Relaxed point defects in Al4SnO7 (Pmn21)

Each is one defect in a periodic cell, named by the atoms that it adds and removes. Nearby atoms may have rearranged, and its site needn't be the most stable one. Unless it was free, the lattice is the bulk crystal's, which may come from another functional.

Cu in place of one Sn atom (Al32CuO56Sn7, charge -1), loosely relaxed in r2SCAN:
96
Lattice="0 -10.3546 0 0 -5.1773 9.9329 -12.64 0 0" pbc="T T T"
Al -11.108 -9.481 0.006
Al -1.533 -9.481 0.005
Al -11.116 -4.275 0.017
Al -1.524 -4.273 0.015
Al -9.476 -6.896 0.094
Al -3.165 -6.896 0.092
Al -9.53 -1.694 0.082
Al -3.111 -1.694 0.08
Cu -0.001 -6.822 0.22
O -10.895 -5.954 0.376
O -1.746 -5.952 0.371
O -11.044 -0.851 0.422
O -1.597 -0.851 0.419
O 0 -8.848 0.462
O 0 -3.543 0.534
O -9.814 -8.507 0.823
O -2.827 -8.507 0.821
O -8.057 -6.312 0.837
O -4.585 -6.314 0.835
O -9.837 -3.287 0.846
O -2.805 -3.287 0.844
O -8.149 -1.045 0.833
O -4.492 -1.045 0.832
Sn -0.002 -1.696 1.695
Al -7.841 -11.233 2.503
Al -4.8 -11.232 2.501
Al -9.414 -8.675 2.548
Al -3.227 -8.675 2.546
Al -7.835 -6.089 2.512
Al -4.805 -6.089 2.51
Al -9.414 -3.486 2.565
Al -3.226 -3.484 2.563
O -7.863 -9.506 2.892
O -4.778 -9.506 2.889
O -7.893 -4.358 2.89
O -4.747 -4.357 2.886
O -6.32 -1.609 3.015
O -6.32 -6.773 3.091
O -10.697 -9.45 3.34
O -1.944 -9.45 3.338
O -9.114 -7.077 3.323
O -3.527 -7.077 3.321
O -9.081 -1.892 3.332
O -3.56 -1.891 3.331
O -10.778 -4.103 3.354
O -1.861 -4.1 3.352
Sn -6.319 -8.657 4.21
Sn -6.319 -3.473 4.18
Al -9.558 -12.044 5.044
Al -3.083 -12.045 5.043
Al -11.109 -9.493 4.989
Al -1.532 -9.493 4.988
Al -9.562 -6.865 5.037
Al -3.08 -6.865 5.036
Al -11.114 -4.289 5.01
Al -1.525 -4.288 5.008
O -0.001 -8.75 5.449
O -11.073 -6.012 5.401
O -1.568 -6.012 5.398
O -11.075 -11.203 5.457
O -1.567 -11.203 5.457
O 0 -3.578 5.542
O -8.192 -11.345 5.78
O -4.45 -11.348 5.779
O -9.868 -8.458 5.809
O -2.773 -8.458 5.808
O -8.191 -6.19 5.785
O -4.45 -6.192 5.784
O -9.839 -3.287 5.817
O -2.801 -3.288 5.815
Sn -0.001 -12.095 6.748
Sn -0.002 -6.926 6.704
Al -7.85 -11.219 7.447
Al -4.79 -11.22 7.446
Al -7.838 -6.049 7.449
Al -4.804 -6.049 7.448
Al -9.383 -13.841 7.529
Al -3.258 -13.843 7.527
Al -9.429 -8.631 7.532
Al -3.211 -8.63 7.531
O -6.321 -11.928 7.943
O -7.92 -9.507 7.886
O -4.72 -9.508 7.885
O -6.321 -6.796 7.937
O -7.86 -4.334 7.863
O -4.782 -4.334 7.859
O -10.745 -14.529 8.266
O -1.896 -14.529 8.265
O -9.058 -12.252 8.29
O -3.582 -12.253 8.288
O -10.844 -9.201 8.271
O -1.795 -9.2 8.269
O -9.074 -7.046 8.294
O -3.568 -7.045 8.292
Sn -6.32 -13.763 9.171
Sn -6.319 -8.614 9.156

Cu in place of one Sn atom (Al32CuO56Sn7, charge +1, atomic moments summing to 1.8 μB), loosely relaxed in r2SCAN:
96
Lattice="0 -10.3546 0 0 -5.1773 9.9329 -12.64 0 0" pbc="T T T"
Al -11.103 -9.476 0.033
Al -1.536 -9.476 0.031
Al -11.082 -4.278 0.027
Al -1.554 -4.277 0.024
Al -9.455 -6.916 0.093
Al -3.184 -6.916 0.091
Al -9.548 -1.679 0.093
Al -3.092 -1.68 0.091
O -10.937 -6.011 0.372
O -1.701 -6.01 0.363
O -11.085 -0.847 0.449
O -1.554 -0.848 0.447
O 0 -8.723 0.46
Cu 0 -6.799 0.486
O -12.638 -3.647 0.57
O -9.824 -8.497 0.848
O -2.814 -8.497 0.847
O -8.063 -6.294 0.848
O -4.574 -6.292 0.848
O -8.176 -1.004 0.841
O -4.464 -1.006 0.841
O -9.835 -3.284 0.858
O -2.801 -3.285 0.855
Sn 0 -1.756 1.732
Al -7.843 -11.23 2.513
Al -4.795 -11.231 2.512
Al -7.834 -6.09 2.532
Al -4.803 -6.089 2.531
Al -9.41 -8.677 2.574
Al -3.229 -8.677 2.572
Al -9.406 -3.484 2.581
Al -3.231 -3.483 2.579
O -7.855 -9.503 2.917
O -4.784 -9.503 2.914
O -7.888 -4.36 2.905
O -4.749 -4.359 2.905
O -6.319 -1.615 3.003
O -6.319 -6.789 3.095
O -10.71 -9.453 3.334
O -1.932 -9.457 3.333
O -9.115 -7.074 3.336
O -3.523 -7.074 3.335
O -10.781 -4.118 3.344
O -1.855 -4.117 3.342
O -9.081 -1.892 3.339
O -3.558 -1.892 3.338
Sn -6.318 -8.65 4.192
Sn -6.318 -3.455 4.159
Al -9.559 -12.043 5.048
Al -3.08 -12.043 5.047
Al -11.108 -9.492 4.988
Al -1.532 -9.494 4.987
Al -11.118 -4.283 5.007
Al -1.522 -4.282 5.005
Al -9.563 -6.863 5.051
Al -3.078 -6.864 5.051
O -0.001 -8.743 5.447
O -11.084 -6.009 5.405
O -1.56 -6.007 5.409
O -11.082 -11.204 5.452
O -1.556 -11.206 5.451
O 0 -3.559 5.529
O -8.189 -11.335 5.777
O -4.448 -11.334 5.777
O -9.876 -8.455 5.818
O -2.765 -8.457 5.816
O -8.193 -6.184 5.802
O -4.451 -6.188 5.801
O -9.845 -3.286 5.823
O -2.795 -3.287 5.821
Sn 0 -12.088 6.703
Sn -0.001 -6.933 6.662
Al -7.853 -11.212 7.443
Al -4.786 -11.212 7.443
Al -9.393 -13.842 7.533
Al -3.247 -13.843 7.531
Al -9.428 -8.631 7.537
Al -3.212 -8.63 7.536
Al -7.84 -6.057 7.469
Al -4.802 -6.058 7.468
O -6.32 -11.934 7.93
O -7.913 -9.504 7.896
O -4.724 -9.505 7.899
O -7.858 -4.332 7.876
O -4.783 -4.332 7.871
O -6.321 -6.8 7.956
O -10.749 -14.517 8.298
O -1.891 -14.517 8.296
O -9.051 -12.254 8.294
O -3.59 -12.255 8.293
O -10.833 -9.232 8.285
O -1.804 -9.227 8.281
O -9.088 -7.045 8.308
O -3.553 -7.044 8.306
Sn -6.32 -13.749 9.096
Sn -6.319 -8.614 9.165

Cu in place of one Sn atom (Al32CuO56Sn7, atomic moments summing to 0.9 μB), loosely relaxed in r2SCAN:
96
Lattice="0 -10.3546 0 0 -5.1773 9.9329 -12.64 0 0" pbc="T T T"
Al -11.104 -9.476 0.018
Al -1.54 -9.479 0.015
Al -11.081 -4.281 0.016
Al -1.558 -4.284 0.013
Al -9.452 -6.911 0.086
Al -3.185 -6.914 0.082
Al -9.548 -1.68 0.08
Al -3.093 -1.685 0.078
O -10.941 -6.012 0.365
O -1.693 -6.019 0.354
O -11.085 -0.846 0.427
O -1.557 -0.849 0.424
O -0.004 -8.731 0.454
Cu -12.637 -6.807 0.475
O 0 -3.653 0.549
O -9.832 -8.493 0.837
O -2.813 -8.497 0.834
O -8.082 -6.269 0.848
O -4.549 -6.264 0.846
O -9.841 -3.283 0.848
O -2.799 -3.288 0.845
O -8.184 -1.008 0.835
O -4.457 -1.014 0.834
Sn -0.002 -1.753 1.724
Al -7.841 -11.225 2.502
Al -4.8 -11.227 2.5
Al -7.832 -6.081 2.527
Al -4.805 -6.081 2.525
Al -9.404 -8.676 2.562
Al -3.238 -8.678 2.56
Al -9.403 -3.48 2.571
Al -3.238 -3.481 2.569
O -7.861 -9.502 2.906
O -4.782 -9.503 2.902
O -7.892 -4.353 2.907
O -4.748 -4.353 2.906
O -6.321 -1.612 2.997
O -6.318 -6.78 3.088
O -10.714 -9.445 3.317
O -1.93 -9.449 3.316
O -9.12 -7.071 3.323
O -3.519 -7.073 3.321
O -10.785 -4.111 3.325
O -1.855 -4.11 3.323
O -9.085 -1.886 3.328
O -3.555 -1.887 3.327
Sn -6.32 -8.656 4.232
Sn -6.32 -3.457 4.194
Al -9.559 -12.043 5.038
Al -3.081 -12.044 5.036
Al -11.11 -9.49 4.971
Al -1.53 -9.491 4.97
Al -9.563 -6.867 5.039
Al -3.077 -6.869 5.037
Al -11.116 -4.286 4.987
Al -1.524 -4.287 4.985
O -11.087 -11.205 5.427
O -1.553 -11.206 5.427
O -0.001 -8.747 5.431
O -11.08 -6.008 5.385
O -1.56 -6.01 5.382
O 0 -3.565 5.511
O -8.203 -11.334 5.777
O -4.437 -11.338 5.776
O -9.88 -8.46 5.807
O -2.762 -8.462 5.805
O -8.197 -6.195 5.791
O -4.443 -6.198 5.79
O -9.854 -3.285 5.812
O -2.788 -3.288 5.808
Sn -0.001 -12.092 6.672
Sn -0.001 -6.926 6.662
Al -7.846 -11.218 7.44
Al -4.795 -11.219 7.439
Al -9.391 -13.841 7.522
Al -3.252 -13.844 7.518
Al -9.423 -8.636 7.526
Al -3.219 -8.638 7.523
Al -7.84 -6.055 7.455
Al -4.802 -6.057 7.453
O -6.321 -11.937 7.934
O -7.915 -9.507 7.888
O -4.727 -9.509 7.886
O -6.321 -6.797 7.949
O -7.873 -4.338 7.866
O -4.771 -4.339 7.86
O -10.763 -14.495 8.283
O -1.882 -14.5 8.28
O -9.06 -12.25 8.287
O -3.582 -12.253 8.284
O -10.822 -9.252 8.274
O -1.82 -9.253 8.272
O -9.092 -7.047 8.295
O -3.55 -7.049 8.293
Sn -6.32 -13.781 9.16
Sn -6.32 -8.619 9.169

Fe in place of one Al atom (Al31FeO56Sn8, charge -1, atomic moments summing to 3.8 μB), loosely relaxed in r2SCAN:
96
Lattice="0 -10.3546 0 0 -5.1773 9.9329 -12.64 0 0" pbc="T T T"
Fe -9.57 -6.763 0.029
Al -1.572 -4.291 0.008
Al -3.133 -6.891 0.072
Al -9.594 -1.67 0.086
Al -3.131 -1.69 0.057
O -11.299 -5.955 0.423
O -11.128 -0.82 0.353
O -1.611 -0.828 0.378
O -0.046 -8.752 0.532
O -1.65 -5.997 0.454
O -0.073 -3.507 0.493
O -7.795 -6.754 0.736
O -2.809 -8.489 0.829
O -4.533 -6.285 0.833
O -9.927 -3.283 0.823
O -2.828 -3.287 0.829
O -4.485 -1.034 0.835
O -9.942 -8.546 0.929
O -8.222 -1.053 0.865
Sn -0.034 -6.894 1.722
Sn -0.03 -1.667 1.666
Al -7.759 -6.222 2.388
Al -7.841 -11.273 2.52
Al -4.795 -11.258 2.503
Al -4.76 -6.101 2.518
Al -9.406 -3.555 2.507
Al -9.389 -8.718 2.568
Al -3.213 -8.699 2.555
Al -3.22 -3.488 2.557
O -7.882 -4.468 2.667
O -7.832 -9.544 2.909
O -4.736 -9.542 2.936
O -4.725 -4.373 2.899
O -6.31 -1.661 2.984
O -6.258 -6.808 3.099
O -1.851 -9.389 3.3
O -9.052 -7.096 3.309
O -3.472 -7.085 3.303
O -10.733 -4.239 3.309
O -1.845 -4.16 3.293
O -9.059 -1.99 3.322
O -3.524 -1.895 3.319
O -10.667 -9.472 3.394
Sn -6.374 -3.55 4.102
Sn -6.307 -8.688 4.246
Al -9.509 -12.053 5.035
Al -3.064 -12.043 5.034
Al -11.057 -9.502 5.044
Al -1.48 -9.495 4.965
Al -3.057 -6.883 5.03
Al -9.515 -6.842 5.028
Al -11.074 -4.305 4.979
Al -1.498 -4.289 4.962
O -1.541 -11.204 5.394
O -11.061 -6.027 5.389
O -1.556 -6.006 5.386
O -11.024 -11.219 5.473
O -12.599 -8.76 5.471
O -12.605 -3.577 5.464
O -8.103 -11.27 5.619
O -4.444 -11.381 5.776
O -2.726 -8.474 5.789
O -9.827 -8.429 5.82
O -4.467 -6.285 5.76
O -8.214 -6.093 5.828
O -9.812 -3.302 5.781
O -2.748 -3.283 5.782
Sn -12.615 -12.127 6.722
Sn -12.614 -6.913 6.667
Al -7.832 -11.145 7.31
Al -4.796 -11.22 7.439
Al -4.807 -6.012 7.421
Al -3.233 -13.822 7.504
Al -9.448 -13.749 7.543
Al -9.417 -8.591 7.543
Al -3.233 -8.639 7.495
Al -7.867 -5.949 7.505
O -4.757 -9.488 7.818
O -7.889 -9.443 7.812
O -4.703 -4.329 7.798
O -6.341 -6.733 7.933
O -9.127 -12.088 8.031
O -6.35 -11.854 7.958
O -7.975 -4.26 8.007
O -10.864 -14.394 8.248
O -1.82 -14.427 8.245
O -3.548 -12.212 8.277
O -1.887 -9.323 8.271
O -10.817 -9.238 8.264
O -3.569 -7.054 8.271
O -9.107 -7.005 8.309
Sn -6.319 -8.566 9.091
Sn -6.502 -13.508 9.416
Al -11.143 -14.598 9.931
Al -1.547 -14.638 9.913
Al -11.202 -9.439 9.921

Fe in place of one Al atom (Al31FeO56Sn8, charge +1, atomic moments summing to 4 μB), loosely relaxed in r2SCAN:
96
Lattice="0 -10.3546 0 0 -5.1773 9.9329 -12.64 0 0" pbc="T T T"
Al -3.125 -6.874 0.046
Al -1.534 -4.28 0.001
Al -11.134 -4.289 0.106
Al -9.554 -1.687 0.094
Al -3.106 -1.696 0.06
O -11.095 -0.835 0.394
O -1.585 -0.839 0.427
O -0.016 -8.747 0.492
O -1.579 -6.024 0.451
O -0.024 -3.529 0.489
O -11.231 -6.005 0.625
O -2.766 -8.455 0.815
O -4.474 -6.194 0.807
O -2.801 -3.299 0.812
O -8.201 -0.981 0.831
O -4.475 -1.012 0.791
O -9.881 -8.503 0.886
O -8.205 -6.097 0.862
O -9.885 -3.266 0.88
Sn -0.111 -6.994 1.587
Sn -0.007 -1.707 1.713
Al -7.86 -11.219 2.5
Al -4.801 -11.234 2.462
Al -3.228 -8.63 2.54
Al -4.826 -6.048 2.476
Al -3.245 -3.497 2.533
Al -9.43 -8.65 2.596
Al -7.873 -6.036 2.568
Al -9.424 -3.475 2.587
O -7.914 -9.505 2.943
O -4.709 -9.523 2.904
O -4.772 -4.33 2.887
O -6.343 -6.786 2.987
O -7.905 -4.318 2.958
O -6.327 -1.589 2.984
O -10.843 -9.248 3.345
O -1.763 -9.161 3.263
O -3.561 -7.042 3.301
O -10.8 -4.189 3.286
O -1.866 -4.184 3.263
O -9.139 -1.864 3.302
O -3.533 -1.887 3.277
O -9.126 -7.054 3.354
Sn -6.314 -8.636 4.202
Sn -6.308 -3.415 4.204
Al -1.511 -9.436 4.949
Al -1.517 -4.299 4.934
Al -9.542 -12.039 5.029
Al -3.072 -12.042 4.99
Al -11.131 -9.468 5.018
Al -3.096 -6.862 5.021
Al -11.11 -4.306 4.959
Al -9.57 -6.899 5.086
O -1.55 -11.171 5.284
O -11.066 -11.194 5.392
O -11.086 -6.021 5.403
O -1.557 -6.021 5.352
O -12.636 -3.572 5.449
O -0.007 -8.745 5.532
O -8.137 -11.333 5.678
O -4.419 -11.35 5.752
O -2.779 -8.464 5.781
O -8.184 -6.246 5.81
O -4.451 -6.186 5.782
O -9.837 -3.303 5.761
O -2.756 -3.279 5.768
O -9.899 -8.485 5.881
Sn -0.018 -12.083 6.621
Sn -0.022 -6.876 6.676
Al -7.764 -11.23 7.341
Al -4.753 -11.233 7.419
Al -9.375 -13.861 7.476
Al -3.219 -13.847 7.484
Al -3.214 -8.67 7.505
Al -7.84 -6.113 7.476
Al -4.786 -6.068 7.452
Al -9.388 -8.733 7.58
O -7.818 -9.528 7.819
O -6.271 -11.979 7.887
O -4.728 -9.523 7.858
O -7.883 -4.388 7.86
O -4.736 -4.343 7.858
O -6.3 -6.806 7.969
O -9.006 -12.247 8.131
O -1.849 -14.526 8.236
O -10.77 -14.435 8.27
O -3.506 -12.243 8.255
O -1.864 -9.389 8.263
O -9.105 -7.116 8.316
O -3.512 -7.069 8.266
O -10.645 -9.553 8.403
Sn -6.322 -13.814 9.109
Sn -6.292 -8.658 9.147
Al -11.09 -14.652 9.927
Al -1.557 -14.674 9.904
Fe -9.571 -12.002 9.923

Fe in place of one Al atom (Al31FeO56Sn8, charge -3, atomic moments summing to 3.8 μB), loosely relaxed in r2SCAN:
96
Lattice="0 -10.3546 0 0 -5.1773 9.9329 -12.64 0 0" pbc="T T T"
Al -9.562 -6.806 0.035
Al -1.558 -4.241 0.025
Al -1.538 -9.392 0.056
Al -3.113 -6.8 0.069
Al -3.147 -1.654 0.058
O -11.276 -0.963 0.203
O -11.094 -5.94 0.352
O -1.654 -0.753 0.388
O -0.08 -8.572 0.537
O -1.624 -5.947 0.477
O -0.032 -3.551 0.516
O -9.822 -8.351 0.826
O -2.882 -8.433 0.786
O -4.505 -6.162 0.791
O -8.276 -5.991 0.809
O -9.928 -3.174 0.819
O -2.816 -3.232 0.841
O -4.521 -0.988 0.808
O -8.315 -0.946 0.833
Sn -12.596 -1.647 1.628
Sn -12.602 -6.849 1.713
Al -7.949 -11.187 2.482
Al -4.865 -11.207 2.472
Al -9.475 -8.616 2.52
Al -3.284 -8.597 2.523
Al -4.859 -5.974 2.451
Al -7.917 -5.947 2.478
Al -9.485 -3.401 2.515
Al -3.253 -3.439 2.56
O -7.946 -9.468 2.917
O -4.778 -9.485 2.892
O -6.389 -6.721 2.923
O -4.742 -4.298 2.888
O -6.404 -11.869 3.007
O -7.986 -4.257 2.967
O -10.817 -9.294 3.307
O -1.846 -9.112 3.255
O -9.101 -7.027 3.321
O -3.643 -7.018 3.289
O -10.827 -4.062 3.345
O -1.843 -4.041 3.306
O -3.629 -1.851 3.297
O -9.154 -1.849 3.341
Sn -6.381 -8.537 4.134
Sn -6.43 -3.252 4.378
Al -1.543 -9.458 4.919
Al -3.166 -12.043 5.023
Al -11.084 -9.549 4.988
Al -9.536 -6.899 5.049
Al -3.143 -6.853 4.996
Al -11.121 -4.359 4.999
Al -1.526 -4.277 4.965
Al -9.488 -12.203 5.109
O -1.795 -11.091 5.281
O -11.089 -6.098 5.307
O -1.626 -6.012 5.303
O -12.628 -8.774 5.432
O -10.732 -11.13 5.544
O -7.882 -11.936 5.71
O -12.638 -3.813 5.67
O -4.636 -11.597 5.793
O -9.828 -8.489 5.774
O -2.784 -8.417 5.777
O -4.505 -6.196 5.77
O -2.793 -3.301 5.78
O -8.232 -6.212 5.878
O -9.882 -3.44 5.907
Sn -0.024 -6.96 6.577
Al -7.739 -11.507 7.376
Al -9.347 -8.845 7.444
Al -4.805 -5.998 7.437
Al -3.148 -13.738 7.506
Al -4.782 -11.212 7.459
Al -3.251 -8.616 7.491
Sn -12.459 -12.95 7.571
O -7.858 -9.776 7.575
Al -7.974 -5.942 7.57
Al -9.4 -14.02 7.667
O -4.756 -9.486 7.74
O -7.586 -4.133 7.663
O -4.59 -4.31 7.91
O -6.336 -6.61 7.99
O -6.222 -11.986 8.091
O -10.793 -9.23 8.248
O -1.709 -14.324 8.268
O -9.052 -12.314 8.284
O -3.472 -12.157 8.269
O -1.899 -9.234 8.304
O -3.557 -7.014 8.262
O -8.656 -7.518 8.406
O -9.616 -5.337 8.355
Sn -6.612 -8.532 9.023
Sn -6.251 -13.865 9.148
Fe -11.121 -14.59 9.533
Al -9.608 -6.695 9.768
Al -11.128 -9.38 9.914

Fe in place of one Al atom (Al31FeO56Sn8, charge -2, atomic moments summing to 3.1 μB), loosely relaxed in r2SCAN:
96
Lattice="0 -10.3546 0 0 -5.1773 9.9329 -12.64 0 0" pbc="T T T"
Al -1.52 -9.463 0.001
Al -11.083 -4.379 0.037
Al -1.507 -4.317 0
Al -3.099 -6.892 0.067
Al -9.566 -1.695 0.083
Al -3.104 -1.718 0.061
Fe -9.04 -6.999 0.158
O -11.103 -0.845 0.331
O -1.59 -6.026 0.407
O -1.587 -0.842 0.359
O -0.009 -8.781 0.549
O -11.14 -6.041 0.526
O -12.627 -3.577 0.487
O -9.87 -8.645 0.845
O -2.792 -8.491 0.839
O -4.45 -6.198 0.835
O -8.011 -5.652 0.825
O -2.75 -3.3 0.846
O -8.185 -1.053 0.844
O -9.882 -3.277 0.858
O -4.452 -1.097 0.873
Sn -12.622 -1.734 1.624
Sn -12.577 -6.885 1.713
Al -4.799 -11.251 2.523
Al -7.857 -11.24 2.51
Al -9.388 -8.661 2.523
Al -4.779 -6.055 2.5
Al -7.809 -5.967 2.505
Al -3.231 -8.686 2.553
Al -9.415 -3.488 2.565
Al -3.224 -3.484 2.56
O -7.866 -9.517 2.907
O -4.76 -9.526 2.914
O -4.743 -4.339 2.925
O -6.311 -6.769 2.995
O -6.331 -1.609 3.03
O -7.909 -4.289 3.094
O -1.903 -9.411 3.324
O -10.736 -9.296 3.349
O -3.527 -7.084 3.316
O -9.053 -7.041 3.29
O -10.803 -4.158 3.285
O -1.869 -4.177 3.317
O -9.154 -1.866 3.29
O -3.538 -1.898 3.35
Sn -6.331 -8.617 4.206
Sn -6.3 -3.418 4.282
Al -9.543 -12.038 5.022
Al -11.104 -9.472 4.993
Al -1.521 -9.512 4.983
Al -9.534 -6.866 5.017
Al -3.105 -6.915 5.045
Al -11.114 -4.304 4.952
Al -1.529 -4.312 4.982
Al -3.084 -12.063 5.068
O -11.058 -11.19 5.403
O -1.564 -11.217 5.428
O -11.072 -6.027 5.354
O -1.606 -6.028 5.415
O -0.004 -8.761 5.471
O -12.638 -3.598 5.48
O -8.109 -11.327 5.62
O -9.855 -3.296 5.746
O -4.475 -11.412 5.799
O -2.764 -8.504 5.807
O -9.88 -8.439 5.821
O -4.536 -6.37 5.769
O -8.2 -6.184 5.819
O -2.761 -3.302 5.803
Sn -12.611 -12.132 6.736
Sn -12.626 -6.918 6.668
Al -7.867 -11.199 7.32
Al -4.82 -6.078 7.444
Al -3.22 -13.857 7.534
Al -9.476 -13.795 7.503
Al -4.821 -11.278 7.474
Al -3.244 -8.686 7.522
Al -9.431 -8.641 7.537
Al -7.861 -6.022 7.495
O -7.89 -9.477 7.763
O -4.641 -4.414 7.784
O -4.751 -9.548 7.858
O -9.161 -12.156 8.018
O -6.383 -11.881 7.971
O -6.35 -6.795 7.958
O -8.01 -4.331 7.951
O -10.895 -14.457 8.19
O -1.772 -14.401 8.264
O -3.535 -12.239 8.28
O -10.791 -9.31 8.295
O -1.855 -9.319 8.269
O -9.114 -7.054 8.302
O -3.561 -7.098 8.285
Sn -6.369 -8.668 9.13
Sn -6.715 -13.558 9.466
Al -11.141 -14.628 9.881

Fe in place of one Al atom (Al31FeO56Sn8, atomic moments summing to 4.7 μB), loosely relaxed in r2SCAN:
96
Lattice="0 -10.3546 0 0 -5.1773 9.9329 -12.64 0 0" pbc="T T T"
Fe -11.109 -9.507 0.013
Al -1.553 -9.467 0.005
Al -11.107 -4.306 0.005
Al -3.106 -6.871 0.064
Al -9.52 -6.841 0.075
Al -9.544 -1.742 0.072
Al -3.094 -1.687 0.063
O -11.064 -6.026 0.414
O -1.592 -6.015 0.421
O -11.118 -0.994 0.413
O -1.577 -0.832 0.421
O -0.072 -8.671 0.525
O -0.002 -3.609 0.521
O -2.824 -8.474 0.822
O -9.739 -8.43 0.846
O -4.473 -6.19 0.808
O -8.165 -6.123 0.811
O -9.818 -3.343 0.831
O -2.776 -3.284 0.826
O -8.217 -0.996 0.824
O -4.47 -1.027 0.811
Sn -0.011 -6.865 1.708
Sn -0.032 -1.774 1.72
Al -7.85 -11.233 2.489
Al -4.804 -11.236 2.479
Al -3.245 -8.663 2.546
Al -4.797 -6.052 2.478
Al -7.833 -6.042 2.485
Al -3.235 -3.481 2.543
Al -9.376 -8.653 2.567
Al -9.4 -3.495 2.559
O -7.869 -9.521 2.931
O -4.764 -9.518 2.897
O -7.878 -4.332 2.932
O -4.754 -4.334 2.893
O -6.316 -6.783 2.986
O -6.326 -1.612 2.98
O -10.76 -9.324 3.288
O -1.875 -9.331 3.294
O -9.078 -7.05 3.322
O -3.548 -7.062 3.308
O -10.781 -4.154 3.297
O -1.865 -4.148 3.295
O -9.105 -1.887 3.308
O -3.549 -1.885 3.31
Sn -6.308 -8.622 4.199
Sn -6.309 -3.444 4.201
Al -9.552 -12.042 5.023
Al -3.092 -12.046 5.027
Al -11.112 -9.466 4.953
Al -1.528 -9.471 4.959
Al -9.547 -6.862 5.036
Al -3.092 -6.869 5.027
Al -11.117 -4.296 4.965
Al -1.528 -4.294 4.963
O -11.07 -11.185 5.372
O -1.569 -11.193 5.373
O -11.074 -6.016 5.373
O -1.572 -6.015 5.372
O -0.001 -8.75 5.457
O -0.002 -3.572 5.468
O -8.176 -11.397 5.781
O -4.457 -11.371 5.78
O -9.862 -8.464 5.793
O -2.778 -8.465 5.792
O -8.187 -6.188 5.797
O -4.46 -6.2 5.781
O -9.859 -3.286 5.783
O -2.781 -3.288 5.793
Sn -0.002 -12.075 6.657
Sn -0.001 -6.904 6.661
Al -7.844 -11.238 7.447
Al -4.796 -11.233 7.447
Al -4.793 -6.058 7.449
Al -9.377 -13.834 7.49
Al -3.232 -13.838 7.512
Al -9.411 -8.664 7.512
Al -3.231 -8.659 7.511
Al -7.84 -6.058 7.462
O -7.89 -9.519 7.852
O -4.754 -9.512 7.858
O -7.87 -4.334 7.865
O -4.753 -4.337 7.86
O -6.319 -11.956 7.957
O -6.315 -6.783 7.958
O -10.758 -14.581 8.18
O -1.868 -14.515 8.263
O -9.101 -12.245 8.28
O -3.545 -12.24 8.275
O -10.781 -9.326 8.268
O -1.866 -9.337 8.261
O -9.085 -7.075 8.286
O -3.536 -7.061 8.275
Sn -6.321 -8.637 9.149
Sn -6.307 -13.803 9.158
Al -1.532 -9.48 9.928
